Relaxed structures: amorphous SiO2/HfO2 with an oxide layer of 75% C and 25% Sc

Each slab has the added oxide between SiO2 below and HfO2 above. Learned potentials melted, quenched and relaxed it. DFT then relaxed only its middle, for up to 12 steps.

A slab (C6Hf24O111Sc2Si24), relaxed in r2SCAN:
167
Lattice="10.5 0 0 0 10.5 0 0 0 30" pbc="T T F"
O 4.016 4.548 5.367
O 9.2 5.596 5.439
O 5.059 8.904 5.447
O 1.372 5.433 5.486
O 3.246 7.139 5.546
O 6.581 5.103 5.573
O 7.426 7.683 5.612
O 5.934 2.507 5.731
O 7.062 10.428 5.685
O 8.515 2.015 5.834
O 2.529 9.743 5.825
O 0.161 3.307 6.007
Si 5.436 4.038 6.038
Si 2.9 5.617 5.954
Si 7.759 6.128 6.021
O 0.315 0.647 6.136
Si 3.629 8.592 6.118
Si 6.535 8.962 6.114
Si 0.003 4.905 6.16
Si 7.073 1.446 6.264
Si 9.963 1.967 6.537
Si 1.467 10.311 6.91
O 2.956 5.472 7.579
O 7.894 6.068 7.632
O 0.84 8.974 7.628
O 5.168 4.098 7.653
O 10.377 5.223 7.759
O 3.792 8.636 7.754
O 6.391 8.9 7.753
O 7.075 1.338 7.883
O 2.117 0.875 7.983
O 5.305 6.587 8.113
O 9.82 1.981 8.156
Si 4.356 5.309 8.378
O 4.625 1.343 8.462
Si 5.158 8.145 8.495
Si 9.157 5.873 8.612
Si 10.485 8.768 9.033
Si 6.095 1.581 9.134
O 9.629 7.376 9.083
Si 3.191 1.118 9.171
O 9.575 10.113 9.322
Si 9.652 1.248 9.558
O 6.314 3.051 9.821
O 8.649 4.804 9.772
O 4.264 5.198 9.97
O 5.121 8.307 10.068
O 8.441 2.052 10.226
O 3.099 2.405 10.176
O 1.049 8.608 10.244
O 3.061 10.343 10.168
O 6.173 0.46 10.312
O 0.441 1.501 10.534
Si 7.708 3.639 10.529
Si 2.131 9.413 11.117
Si 5.007 5.138 11.418
O 6.622 4.81 11.467
Si 4.71 8.166 11.622
Si 3.47 2.526 11.762
Si 5.869 0.422 11.899
O 3.124 8.388 11.851
Si 0.796 1.29 12.099
O 8.355 3.406 12.111
O 4.08 3.98 12.129
O 4.968 6.637 12.089
O 4.59 1.407 12.215
O 5.537 9.383 12.348
O 1.365 10.282 12.255
O 2.022 2.293 12.526
O 1.553 5.792 12.608
O 7.231 0.928 12.656
C 0.456 5.623 12.9
O 9.924 1.434 12.981
Si 8.394 1.999 12.999
O 9.843 5.453 13.221
Sc 7.65 4.738 13.603
O 10.055 8.493 14.029
O 5.694 4.737 14.062
O 8.026 2.755 14.387
O 7.764 6.643 14.658
C 9.3 9.054 14.707
C 5.062 4.791 15.145
O 8.559 9.655 15.373
O 4.274 5.729 15.508
O 3.313 9.957 15.555
O 7.887 4.785 15.787
C 7.702 6.077 15.792
O 5.257 3.869 16.033
O 6.444 0.94 16.113
O 0.533 3.815 16.073
C 3.39 0.389 16.217
Sc 7.149 2.688 16.269
C 0.276 4.899 16.408
O 0.04 5.997 16.706
O 3.414 1.369 16.869
O 7.428 6.672 16.878
Hf 4.271 5.224 17.589
Hf 7.144 0.019 17.716
O 8.275 1.78 17.758
O 3.045 6.688 18.067
O 8.521 9.069 18.164
O 2.941 3.955 18.297
O 5.512 3.454 18.509
O 5.984 8.792 18.479
O 5.473 0.703 18.666
O 2.167 9.428 18.812
O 9.189 4.056 18.875
O 5.54 6.004 18.928
Hf 7.3 7.257 18.867
Hf 4.054 2.048 18.983
O 2.039 1.93 19.427
O 9.298 7.155 19.469
Hf 8.925 2.12 19.61
Hf 2.3 7.609 19.592
O 7.671 0.351 19.887
O 10.292 0.567 19.94
O 1.159 5.782 20.003
Hf 1.996 3.936 20.106
Hf 9.181 9.287 20.05
Hf 6.009 4.43 20.206
Hf 5.489 9.771 20.177
Hf 1.805 0.097 20.312
Hf 9.53 5.316 20.277
O 7.513 5.721 20.382
O 3.863 0.564 20.494
O 3.929 8.277 20.638
O 7.401 3.025 20.683
O 0.199 3.273 20.723
O 3.993 3.423 20.655
O 7.291 8.451 20.682
O 0.614 8.625 20.702
O 2.16 4.444 22.311
O 5.662 4.445 22.31
O 9.161 4.444 22.309
O 2.159 9.696 22.322
O 5.662 9.695 22.32
O 9.159 9.695 22.325
O 2.161 1.915 22.509
O 5.658 1.916 22.51
O 9.159 1.917 22.511
O 2.16 7.17 22.514
O 5.659 7.169 22.514
O 9.16 7.169 22.515
Hf 0.41 3.03 22.791
Hf 3.909 3.029 22.794
Hf 7.408 3.031 22.792
Hf 0.41 8.283 22.807
Hf 3.911 8.282 22.804
Hf 7.41 8.283 22.805
Hf 2.16 0.446 23.904
Hf 5.659 0.444 23.903
Hf 9.158 0.448 23.905
Hf 2.159 5.691 23.896
Hf 5.659 5.692 23.896
Hf 9.159 5.69 23.896
O 0.41 1.592 24.321
O 3.908 1.59 24.325
O 7.407 1.592 24.322
O 0.409 4.396 24.266
O 3.911 4.395 24.267
O 7.412 4.396 24.266
O 0.41 6.836 24.325
O 3.908 6.836 24.326
O 7.407 6.836 24.325
O 0.411 9.65 24.281
O 3.914 9.648 24.278
O 7.408 9.649 24.281

A slab (C6Hf24O111Sc2Si24), relaxed in r2SCAN:
167
Lattice="10.5 0 0 0 10.5 0 0 0 30" pbc="T T F"
O 6.726 3.791 5.206
O 4.233 2.712 5.276
O 1.91 1.123 5.666
O 9.252 4.657 5.702
Si 5.255 3.833 5.891
O 4.84 5.424 5.87
O 0.233 6.815 6.019
O 0.331 9.541 6.041
Si 3.357 1.663 6.192
Si 7.985 3.82 6.234
O 4.16 0.255 6.42
O 8.543 8.26 6.495
O 8.288 2.269 6.553
Si 10.364 5.351 6.658
Si 10.164 8.204 6.654
Si 1.011 0.326 6.767
O 1.026 4.237 6.801
O 6.202 9.382 6.894
O 4.175 7.852 7.026
Si 4.406 6.244 7.236
Si 4.647 9.438 7.273
O 10.489 1.35 7.472
O 2.946 2.609 7.473
O 5.408 3.419 7.488
Si 7.622 9.087 7.548
O 7.623 4.59 7.624
O 3.037 5.492 7.626
Si 8.918 1.454 7.791
Si 2.288 4.052 7.802
O 8.337 10.475 7.884
O 1.908 10.267 7.991
O 9.9 5.67 8.19
O 10.433 8.205 8.268
O 5.475 5.844 8.444
Si 6.268 4.406 8.477
O 4.267 9.809 8.814
O 7.386 8.302 8.933
O 8.599 2.178 9.188
Si 10.288 6.881 9.196
O 1.614 3.845 9.287
Si 2.679 9.893 9.333
O 6.761 3.94 9.938
O 2.543 8.468 10.122
O 0.848 6.097 10.187
O 1.79 0.387 10.314
Si 8.201 3.245 10.293
O 9.189 7.268 10.32
Si 8.412 8.672 10.267
Si 0.639 4.48 10.44
O 9.485 4.185 10.45
O 9.616 9.839 10.513
Si 0.491 10.465 11.263
O 7.323 8.913 11.418
O 7.823 2.358 11.636
Si 2.65 8.681 11.746
O 5.995 1.107 11.895
O 1.045 3.851 11.865
O 3.908 9.747 11.902
O 0.094 1.313 12.056
O 1.202 9.29 12.193
C 7.175 1.485 12.32
O 3.095 7.289 12.457
O 5.784 7.147 12.591
Si 4.899 0.129 12.832
Si 6.82 8.371 12.843
Si 0.48 2.7 12.919
Si 4.378 6.767 13.277
O 7.702 1.054 13.36
O 5.931 9.589 13.548
O 4.406 5.2 13.594
O 9.654 3.193 13.691
O 4.138 1.026 13.852
O 1.709 2.363 13.897
O 7.981 8.212 13.9
O 6.667 3.703 14.057
Si 5.358 4.404 14.675
O 10.482 6.88 14.724
O 4.355 7.534 14.785
O 2.471 8.794 14.87
Hf 8.191 2.76 15.025
Sc 7.822 9.876 15.009
Hf 3.037 1.934 15.271
C 3.357 8.17 15.403
O 4.501 3.275 15.456
O 9.874 9.901 15.556
C 9.974 6.974 15.744
C 10.45 0.5 15.836
O 9.832 1.595 15.788
O 7.028 1.121 15.873
O 5.736 5.456 15.888
O 1.235 0.526 16.186
O 6.655 9.065 16.379
O 3.954 0.545 16.619
O 1.946 3.153 16.609
O 7.915 3.823 16.612
O 3.525 8.104 16.71
O 9.46 7.055 16.793
Sc 5.606 7.521 17.078
Hf 5.868 0.33 17.336
Hf 6.112 4.2 17.529
Hf 2.389 9.798 17.502
C 1.462 2.866 17.735
O 0.808 8.807 17.93
O 0.241 3.165 17.992
O 4.198 4.237 18.157
O 6.194 6.06 18.342
O 5.732 2.205 18.416
O 5.285 9.072 18.437
O 2.165 2.243 18.622
O 7.528 0.512 18.748
O 0.636 5.968 18.67
Hf 10.088 7.728 19.04
Hf 9.717 4.507 19.091
O 2.985 10.189 19.276
O 7.776 3.828 19.388
O 8.873 9.368 19.415
O 8.607 6.318 19.525
C 8.393 0.008 19.59
Hf 3.857 3.043 19.579
O 3.175 7.469 20.023
Hf 6.88 2.089 20.245
Hf 4.324 9.052 20.217
Hf 6.782 5.851 20.271
Hf 1.889 6 20.345
O 2.889 4.341 20.533
O 8.643 0.798 20.567
O 5.412 0.74 20.68
O 5.638 3.923 20.652
O 0.118 4.329 20.718
O 0.424 7.536 20.746
O 5.744 7.504 20.732
O 1.635 2.339 22.382
O 6.885 2.342 22.381
O 1.633 5.83 22.383
O 6.884 5.832 22.383
O 1.631 9.331 22.379
O 6.881 9.335 22.378
O 4.357 2.332 22.582
O 9.606 2.333 22.576
O 4.355 5.83 22.582
O 9.605 5.832 22.579
O 4.353 9.328 22.576
O 9.604 9.334 22.57
Hf 0.219 0.583 22.862
Hf 5.466 0.58 22.863
Hf 0.221 4.083 22.866
Hf 5.472 4.082 22.869
Hf 0.218 7.582 22.862
Hf 5.467 7.58 22.865
Hf 2.883 2.329 23.969
Hf 8.133 2.332 23.966
Hf 2.881 5.827 23.971
Hf 8.133 5.832 23.968
Hf 2.88 9.326 23.966
Hf 8.132 9.332 23.962
O 1.585 0.584 24.335
O 6.836 0.586 24.335
O 1.588 4.082 24.344
O 6.839 4.085 24.345
O 1.584 7.579 24.338
O 6.837 7.587 24.337
O 4.025 0.574 24.389
O 9.277 0.58 24.387
O 4.031 4.078 24.395
O 9.28 4.081 24.389
O 4.026 7.58 24.393
O 9.277 7.585 24.387

A slab (C6Hf24O111Sc2Si24), relaxed in r2SCAN:
167
Lattice="10.5 0 0 0 10.5 0 0 0 31" pbc="T T F"
O 2.177 1.953 5.482
O 4.917 3.121 5.744
O 10.025 1.533 5.9
O 7.594 2.522 5.996
O 1.139 9.95 6.002
O 7.888 10.375 6.129
Si 1.027 1.058 6.26
Si 3.613 2.255 6.255
O 4.228 0.771 6.429
Si 8.544 1.323 6.545
O 7.317 7.693 6.526
Si 6.32 3.353 6.581
O 6.665 4.953 6.588
O 0.892 7.412 6.741
O 9.104 5.886 6.862
O 3.289 8.769 6.88
Si 1.653 8.799 7.049
O 0.946 4.78 7.083
Si 7.343 9.203 7.129
Si 7.544 6.204 7.169
Si 0.102 6.146 7.39
Si 4.272 9.977 7.398
O 5.803 9.532 7.521
O 3.107 3.1 7.555
O 1.308 1.248 7.866
O 6.145 2.661 8.059
Si 2.081 4.221 8.09
O 8.712 1.345 8.189
O 3.034 5.487 8.446
O 8.376 9.32 8.409
O 1.35 9.315 8.591
O 7.179 6.339 8.747
O 3.615 0.023 8.783
Si 2.012 0.276 8.977
O 10.498 6.438 8.97
Si 8.544 0.18 9.313
O 1.345 3.696 9.431
Si 5.565 3.043 9.601
Si 3.819 5.764 9.813
O 4.63 4.35 9.924
O 5.005 6.811 10.073
O 7.174 0.211 10.217
Si 6.631 6.727 10.205
O 4.698 1.897 10.317
O 9.317 3.634 10.348
O 1.837 0.853 10.413
Si 0.883 6.514 10.404
O 9.709 0.129 10.457
O 6.894 3.192 10.454
O 2.523 6.454 10.573
Si 0.371 3.794 10.723
O 6.951 8.193 10.781
O 7.411 5.656 11.115
Si 7.972 4.107 11.193
O 0.432 5.279 11.332
O 0.383 7.775 11.296
Si 6.483 9.65 11.271
O 4.908 10.066 11.361
Si 4.698 1.149 11.749
Si 1.762 1.426 11.9
O 1.006 2.843 11.858
Si 9.723 0.152 12.111
O 3.26 1.423 12.488
O 8.647 1.204 12.646
O 0.746 0.417 12.654
O 5.886 1.643 12.749
O 8.196 3.86 12.732
Si 10.167 7.811 12.741
O 9.419 9.199 12.777
O 6.952 9.844 12.815
Si 7.207 0.869 13.388
O 9.65 6.606 13.559
O 5.493 7.24 13.588
C 2.2 8.793 13.724
O 3.227 9.276 13.668
O 1.162 8.233 13.814
Sc 8.775 4.856 14.243
C 6.019 7.802 14.464
O 1.788 4.972 14.744
O 7.373 1.074 14.954
O 7.077 5.29 15.246
O 9.293 3.365 15.295
O 6.532 8.376 15.328
O 4.248 0.47 15.484
C 1.934 5.815 15.512
C 4.02 1.603 15.635
O 3.766 2.726 15.755
C 6.353 4.685 16.109
O 2.083 6.738 16.218
O 0.219 1.316 16.322
Hf 8.197 2.251 16.379
O 6.521 3.432 16.366
O 1.388 9.904 16.606
O 5.441 5.333 16.716
C 1.021 0.582 16.955
O 1.387 4.045 17.605
O 8.839 3.801 17.868
O 5.237 7.984 17.964
O 1.519 1.116 18.073
O 8.84 1.279 18.107
Sc 1.728 8.41 18.054
O 5.2 1.182 18.196
Hf 0.061 2.802 18.35
Hf 5.207 6.004 18.686
O 0.558 6.919 18.806
Hf 5.234 9.73 18.77
O 3.155 6.887 18.901
O 3.819 4.384 19.042
Hf 1.837 5.213 19.131
O 7.256 6.603 19.083
O 6.432 4.261 19.206
O 0.446 9.458 19.231
O 3.162 9.526 19.159
O 7.193 9.615 19.286
Hf 5.064 2.707 19.424
Hf 8.339 4.819 19.535
O 0.03 4.262 19.778
Hf 8.495 0.519 19.937
Hf 1.793 0.313 20.116
O 0.009 1.622 20.181
O 6.971 1.839 20.243
O 3.36 1.816 20.271
Hf 0.086 7.839 20.639
Hf 7.172 7.914 20.618
Hf 3.495 7.831 20.742
O 5.243 8.905 20.701
O 5.125 6.332 20.802
O 8.87 6.341 20.906
O 8.9 8.993 20.92
O 1.769 6.25 20.966
O 1.797 8.915 21.217
O 8.603 3.747 21.493
O 5.19 3.62 21.593
O 1.739 3.604 21.794
O 1.665 1.091 22.04
O 8.711 1.175 22.016
O 5.227 1.221 22.126
Hf 10.483 2.636 22.142
Hf 6.909 2.542 22.218
Hf 3.479 2.578 22.249
O 10.479 7.047 22.625
O 3.464 7.051 22.626
O 6.966 7.051 22.62
Hf 1.736 5.514 22.824
Hf 5.236 5.517 22.823
Hf 8.741 5.515 22.822
O 3.485 4.528 23.321
O 6.986 4.531 23.32
O 10.485 4.524 23.33
O 3.469 9.622 23.302
O 6.975 9.623 23.291
O 10.469 9.618 23.305
Hf 1.715 0.22 23.85
Hf 5.216 0.223 23.84
Hf 8.717 0.222 23.851
O 3.475 1.558 24.005
O 6.973 1.558 24.007
O 10.476 1.554 24.023
Hf 3.472 7.954 24.431
Hf 6.973 7.959 24.426
Hf 10.475 7.95 24.433
O 1.726 6.699 24.57
O 5.225 6.703 24.563
O 8.726 6.705 24.561
O 5.228 9.145 25.143
O 1.721 9.14 25.151
O 8.715 9.143 25.151

A slab (C6Hf24O111Sc2Si24), relaxed in r2SCAN:
167
Lattice="10.5 0 0 0 10.5 0 0 0 30" pbc="T T F"
O 7.251 0.693 5.307
O 0.292 7.362 5.337
O 4.544 0.043 5.39
O 9.718 9.804 5.422
O 3.735 7.748 5.532
O 1.915 9.595 5.462
O 5.562 2.706 5.78
O 0.119 4.393 5.755
Si 5.759 1.071 5.944
Si 0.486 8.895 5.907
Si 3.477 9.357 5.912
Si 8.717 0.44 6.038
O 9.642 1.796 6.037
O 4.323 5.068 6.037
Si 0.344 5.976 6.234
Si 3.5 6.407 6.494
Si 10.071 3.192 6.749
Si 5.507 4.121 6.652
O 1.92 6.02 6.711
O 6.832 5.11 6.784
O 9.479 6.137 7.163
O 5.866 0.78 7.54
O 8.721 3.647 7.514
O 0.529 8.757 7.541
O 3.595 9.379 7.541
O 8.28 10.356 7.51
Si 8.234 5.179 7.651
O 4.152 6.838 7.921
O 6.113 8.684 7.926
O 0.654 3.058 7.965
O 5.189 3.599 8.16
Si 6.819 10.139 8.193
Si 4.563 8.34 8.345
O 0.574 0.648 8.537
Si 0.458 9.596 8.913
O 7.948 5.579 9.186
Si 0.533 2.084 9.262
O 1.457 6.064 9.48
Si 5.398 3.754 9.732
O 9.592 9.335 9.746
O 6.849 10.286 9.774
O 4.361 8.504 9.915
O 1.644 9.287 9.986
O 5.377 5.338 10.123
O 9.692 2.18 10.209
O 1.732 2.367 10.318
O 6.707 2.988 10.382
O 4.205 3.124 10.62
C 1.772 5.776 10.557
Si 8.554 5.718 10.685
O 9.473 7.01 10.838
O 9.682 4.609 10.981
Si 9.434 8.563 11.161
Si 6.915 10.014 11.353
Si 4.431 8.545 11.516
Si 9.616 3.116 11.563
O 2.104 5.498 11.635
Si 1.638 9.472 11.61
Si 5.693 5.779 11.654
O 7.32 5.747 11.751
O 7.963 8.857 11.758
Si 1.729 2.084 11.937
Si 6.978 2.342 11.883
O 5.431 9.747 11.933
O 7.52 0.845 11.962
O 1.776 0.491 12.111
O 5.128 7.21 12.051
O 2.951 8.688 12.139
O 0.198 8.911 12.123
Si 4.357 3.263 12.24
O 0.359 2.729 12.514
O 8.269 3.113 12.454
O 4.888 4.752 12.628
O 5.604 2.347 12.734
O 2.933 2.772 12.773
O 5.962 7.111 14.925
O 2.559 0.955 15.266
O 9.177 3.977 15.502
O 2.29 8.2 15.505
O 9.072 0.711 15.731
O 3.415 2.945 15.92
C 6.577 6.952 15.878
C 3.257 1.684 16.02
C 10.215 4.162 15.959
O 3.028 6.13 15.95
C 3.05 7.396 16.109
C 10.129 0.621 16.306
O 0.754 4.432 16.419
O 0.325 10.004 16.444
O 7.245 6.764 16.825
Sc 2.243 9.916 16.75
O 0.23 1.675 16.916
O 3.83 1.046 17.025
O 3.874 7.908 16.999
Sc 3.023 4.499 17.184
O 4.597 5.238 18.404
O 2.326 3.075 18.575
O 2.045 0.435 18.748
O 5.589 2.852 18.744
O 1.978 5.72 18.695
O 1.929 8.276 18.668
O 9.037 0.518 18.84
O 8.957 2.973 18.751
O 9.155 5.76 18.822
O 9.181 8.263 18.75
O 5.641 0.34 18.896
Hf 0.226 1.765 18.931
O 5.662 7.854 18.938
Hf 3.743 7.081 18.985
Hf 3.912 1.671 19.085
Hf 7.537 7.13 19.116
Hf 7.307 1.763 19.208
Hf 0.317 7.055 19.207
Hf 5.431 4.346 20.196
O 0.37 3.275 20.345
Hf 9.043 4.334 20.25
Hf 2.105 4.359 20.288
Hf 5.595 9.49 20.335
Hf 2.038 9.639 20.314
Hf 9.132 9.676 20.313
O 3.767 8.502 20.46
O 3.816 3.184 20.587
O 7.256 3.254 20.581
O 7.182 5.76 20.561
O 7.433 8.502 20.578
O 0.332 0.536 20.709
O 3.784 0.486 20.746
O 3.795 5.795 20.737
O 0.335 8.469 20.654
O 7.35 0.511 20.801
O 0.365 5.768 20.773
O 2.061 4.621 22.416
O 5.561 4.619 22.414
O 9.058 4.622 22.417
O 2.062 9.872 22.413
O 5.559 9.868 22.415
O 9.058 9.871 22.412
O 2.061 1.898 22.609
O 5.56 1.895 22.61
O 9.059 1.897 22.608
O 2.059 7.146 22.608
O 5.56 7.144 22.609
O 9.059 7.146 22.608
Hf 0.31 0.784 22.896
Hf 3.809 0.781 22.9
Hf 7.309 0.781 22.899
Hf 0.309 6.032 22.9
Hf 3.808 6.03 22.898
Hf 7.309 6.03 22.9
Hf 2.061 3.366 24
Hf 5.561 3.365 23.998
Hf 9.06 3.366 24
Hf 2.061 8.617 23.996
Hf 5.56 8.614 23.998
Hf 9.06 8.617 23.996
O 0.31 2.218 24.424
O 3.81 2.216 24.427
O 7.31 2.216 24.426
O 0.31 4.66 24.373
O 3.811 4.657 24.371
O 7.307 4.657 24.372
O 0.31 7.469 24.424
O 3.809 7.466 24.423
O 7.31 7.466 24.425
O 0.309 9.91 24.366
O 3.809 9.907 24.372
O 7.31 9.908 24.371

A slab (C6Hf24O111Sc2Si24), relaxed in r2SCAN:
167
Lattice="10.5 0 0 0 10.5 0 0 0 30" pbc="T T F"
O 6.674 5.241 5.245
O 9.338 4.465 5.386
O 5.724 2.921 5.489
O 8.583 6.984 5.475
O 5.652 0.36 5.619
O 3.814 4.537 5.7
O 0.122 8.522 5.717
O 7.84 9.416 5.713
O 0.932 2.723 5.762
Si 5.435 4.437 5.944
Si 8.158 5.497 5.875
O 5.369 8.294 5.865
O 1.144 0.239 5.96
O 3.397 1.702 6.053
O 3.029 6.829 6.081
Si 9.041 8.372 6.131
Si 5.002 1.686 6.235
Si 0.051 3.935 6.34
Si 6.322 9.556 6.279
Si 1.845 1.586 6.462
O 1.177 5.092 6.562
O 2.973 9.179 6.606
Si 1.333 9.261 6.564
Si 2.759 5.348 6.663
Si 4.019 7.942 6.697
O 5.596 4.886 7.506
O 8.157 5.403 7.502
O 9.838 3.473 7.734
O 5.412 1.902 7.781
O 8.956 8.503 7.753
O 6.14 9.698 7.897
O 1.737 1.59 8.082
O 4.577 7.365 8.134
O 0.969 8.95 8.12
O 3.217 5.222 8.246
Si 8.679 4.283 8.553
Si 4.744 5.787 8.559
O 9.903 0.354 8.815
Si 9.995 9.21 8.765
O 7.448 3.324 9.011
Si 6.162 2.336 9.14
Si 0.741 1.175 9.281
Si 6.009 10.019 9.471
O 6.745 0.95 9.767
O 9.376 5.046 9.798
O 4.943 2.972 10.013
O 5.512 5.7 9.977
O 0.458 2.524 10.122
O 9.736 8.551 10.187
O 4.53 10.228 10.181
O 1.449 0.145 10.33
O 6.698 8.79 10.268
Si 9.33 5.195 11.414
Si 4.265 3.087 11.495
O 2.628 3.37 11.515
Si 6.122 5.482 11.498
Si 1.022 2.932 11.59
O 7.698 5.002 11.697
Si 4.38 0.013 11.8
Si 9.645 8.301 11.773
O 9.826 6.672 11.944
Si 6.621 8.496 11.87
Si 1.374 10.495 11.944
O 10.429 4.099 12.04
O 4.535 1.61 12.153
O 5.114 4.35 12.151
O 6.077 6.981 12.154
O 8.17 8.67 12.377
O 0.309 9.312 12.389
O 2.9 10.086 12.363
O 0.983 1.521 12.479
O 5.564 9.594 12.489
O 2.337 5.973 13.854
C 2.127 7.004 14.349
O 3.241 2.827 14.814
O 1.908 8.036 14.842
O 9.331 0.541 15.018
O 9.309 7.647 15.157
C 2.459 2.137 15.313
O 1.677 1.448 15.82
C 9.396 1.087 16.02
C 9.788 8.223 16.036
O 6.828 2.13 16.186
O 5.655 5.292 16.16
O 6.08 0.045 16.359
O 4.923 7.381 16.354
C 4.754 6.132 16.555
C 5.951 1.264 16.655
O 10.28 8.794 16.912
O 9.479 1.648 17.026
O 3.72 5.675 17.137
Hf 6.671 3.89 17.252
O 8.243 5.035 17.346
O 5.03 1.761 17.401
Sc 6.056 8.739 17.426
O 7.752 8.049 17.896
O 5.403 4.105 18.816
O 7.706 3.132 18.934
O 5.235 9.891 18.933
O 7.821 0.062 19.027
O 2.752 3.473 19.023
O 10.319 3.401 19.102
Hf 9.127 5.065 19.123
O 10.031 6.898 19.104
O 2.465 7.043 19.093
O 5.106 7.114 19.069
O 2.637 10.348 19.059
O 10.321 10.471 19.109
Sc 3.643 1.629 19.188
Hf 9.043 8.81 19.215
Hf 3.685 5.287 19.25
Hf 9.047 1.644 19.489
Hf 3.624 8.655 19.583
O 7.537 5.337 20.366
Hf 6.383 3.438 20.54
Hf 6.429 10.432 20.527
Hf 1.254 3.455 20.574
Hf 1.019 6.932 20.595
Hf 6.318 6.947 20.647
O 7.531 8.578 20.616
Hf 1.193 10.454 20.606
O 5.069 1.735 20.684
O 2.291 1.689 20.766
O 2.27 5.23 20.779
O 7.58 1.698 20.942
O 4.991 5.204 21.029
O 10.266 5.175 21.036
O 2.236 8.691 21.016
O 10.22 8.686 21.011
O 10.287 1.683 21.078
O 4.99 8.695 21.132
O 6.135 3.441 22.695
O 0.886 3.455 22.702
O 6.142 6.936 22.703
O 0.894 6.96 22.712
O 0.892 10.446 22.705
O 6.141 10.438 22.7
O 3.606 3.444 22.888
O 8.858 3.45 22.895
O 3.612 6.947 22.9
O 8.864 6.949 22.907
O 3.611 10.444 22.897
O 8.861 10.445 22.901
Hf 4.722 1.695 23.177
Hf 9.971 1.699 23.182
Hf 4.726 5.193 23.179
Hf 9.976 5.199 23.191
Hf 4.727 8.695 23.184
Hf 9.98 8.699 23.196
Hf 2.138 3.448 24.285
Hf 7.384 3.443 24.284
Hf 2.144 6.949 24.295
Hf 7.389 6.942 24.292
Hf 2.138 10.448 24.29
Hf 7.387 10.442 24.288
O 0.837 1.706 24.656
O 3.281 1.698 24.707
O 6.087 1.694 24.654
O 8.529 1.696 24.707
O 0.845 5.203 24.665
O 3.288 5.194 24.706
O 6.091 5.187 24.657
O 8.534 5.192 24.716
O 0.843 8.707 24.676
O 3.287 8.699 24.712
O 6.092 8.691 24.661
O 8.533 8.696 24.718
